Relaxed point defects in Zn2HgMgS4 (I-4)

Each is one defect in a periodic cell, named by the atoms that it adds and removes. Nearby atoms may have rearranged, and its site needn't be the most stable one. Unless it was free, the lattice is the bulk crystal's, which may come from another functional.

One Hg vacancy (Hg15Mg16S64Zn32, charge -2), relaxed in r2SCAN:
127
Lattice="0 -11.2359 -11.0363 -11.2359 0 -11.0363 11.2359 0 -11.0363" pbc="T T T"
Mg -2.716 -11.194 -30.257
Zn -0.068 -8.484 -30.263
S -1.351 -9.774 -28.912
Hg -5.549 -11.232 -27.606
Zn -2.722 -8.506 -27.639
Hg 0.008 -5.679 -27.609
Zn 2.748 -8.497 -27.525
S 1.475 -9.873 -26.266
S -1.544 -7.092 -26.153
S -4.056 -9.766 -26.148
Zn 2.757 -11.163 -24.918
Mg 0.048 -8.515 -24.92
Zn 8.423 -11.232 -24.827
Mg -5.61 -8.427 -24.836
Mg 5.618 -8.429 -24.829
Zn -2.798 -5.629 -24.844
Zn 2.802 -5.628 -24.831
Mg 0.005 -2.812 -24.824
S -6.965 -9.967 -23.496
S -1.346 -9.992 -23.521
S 4.286 -9.995 -23.504
S -4.268 -6.876 -23.496
S 1.32 -6.896 -23.524
S -1.353 -4.356 -23.497
Zn 5.632 -11.233 -22.053
Hg -8.446 -8.451 -22.054
Hg -2.781 -8.452 -22.128
Hg 2.811 -8.432 -22.133
Zn -5.615 -5.617 -22.063
Zn 0.004 -5.624 -22.072
Zn 5.62 -5.619 -22.062
Hg -2.78 -2.786 -22.055
Hg 8.434 -8.432 -22.042
Hg 2.81 -2.808 -22.044
Zn 0.002 0.001 -22.039
S -9.978 -9.874 -20.625
S -4.347 -9.874 -20.647
S 1.268 -9.884 -20.646
S 6.908 -9.91 -20.611
S -6.882 -6.971 -20.645
S -1.273 -6.975 -20.647
S 4.351 -6.979 -20.643
S -4.35 -4.262 -20.645
S 1.252 -4.272 -20.635
S -1.253 -1.36 -20.624
Mg 2.817 -11.233 -19.317
Zn -5.626 -8.435 -19.306
Zn 0.005 -8.422 -19.32
Zn 5.632 -8.433 -19.313
Mg -8.425 -5.62 -19.308
Mg -2.807 -5.614 -19.31
Mg 2.81 -5.614 -19.313
Mg 8.43 -5.622 -19.312
Zn -5.605 -2.799 -19.304
Zn 5.607 -2.803 -19.314
Zn 0.076 -2.752 -19.229
Mg 2.718 -0.042 -19.222
S -7.096 -9.679 -17.99
S -1.462 -9.685 -17.983
S 4.161 -9.693 -17.974
S -9.752 -7.181 -17.991
S -4.157 -7.166 -17.982
S 1.46 -7.165 -17.973
S 7.099 -7.183 -17.978
S -7.073 -4.07 -17.98
S -1.474 -4.057 -17.993
S 4.144 -4.056 -17.978
S -4.131 -1.562 -17.986
S 1.357 -1.464 -17.874
Hg 0.002 -5.559 -16.573
Hg 5.622 -5.62 -16.609
Zn 2.733 -2.73 -16.606
Hg 5.561 -0.007 -16.571
Zn -2.811 -8.422 -16.542
Zn 2.816 -8.423 -16.546
Hg -5.615 -5.62 -16.532
Zn -8.419 -2.812 -16.541
Zn 8.425 -2.813 -16.547
Zn -2.734 -2.749 -16.486
S -1.47 -1.365 -15.227
S -4.078 -9.786 -15.132
S 1.544 -9.777 -15.118
S -7.166 -7.081 -15.122
S -1.534 -7.071 -15.127
S 4.08 -7.069 -15.122
S -9.698 -4.163 -15.128
S -4.067 -4.155 -15.12
S 7.16 -4.167 -15.123
S 1.55 -4.142 -15.118
S 4.063 -1.469 -15.114
S -7.153 -1.447 -15.131
Mg -0.043 -2.723 -13.883
Zn -2.755 -0.078 -13.878
Mg -0.001 -8.421 -13.787
Zn -2.8 -5.609 -13.793
Zn 2.8 -5.607 -13.808
Mg -5.615 -2.807 -13.792
Mg 5.616 -2.808 -13.8
Zn -8.42 -0.003 -13.79
S -1.343 -9.978 -12.459
S -4.261 -6.881 -12.458
S 1.359 -6.881 -12.459
S -6.971 -4.357 -12.459
S 4.274 -4.361 -12.462
S -1.314 -4.344 -12.488
S -9.888 -1.258 -12.456
S 6.971 -1.269 -12.458
S -4.281 -1.245 -12.463
S 1.353 -1.248 -12.483
Hg -2.802 -2.811 -11.094
Hg 2.792 -2.786 -11.09
Zn 0.003 -0.002 -11.051
Zn 0.002 -5.614 -11.033
Zn -5.628 -0.003 -11.016
S -1.247 -6.964 -9.597
S -4.348 -4.258 -9.607
S 1.278 -4.26 -9.61
S -1.264 -1.351 -9.609
S 4.351 -1.36 -9.609
S -6.905 -1.325 -9.575
Zn -0.002 -2.814 -8.283
Mg -2.812 -0.001 -8.282
S -1.454 -4.073 -6.936
S 1.467 -1.551 -6.948
S -4.154 -1.545 -6.941
Hg 0.004 -0.001 -5.533
S -1.541 -1.457 -4.082
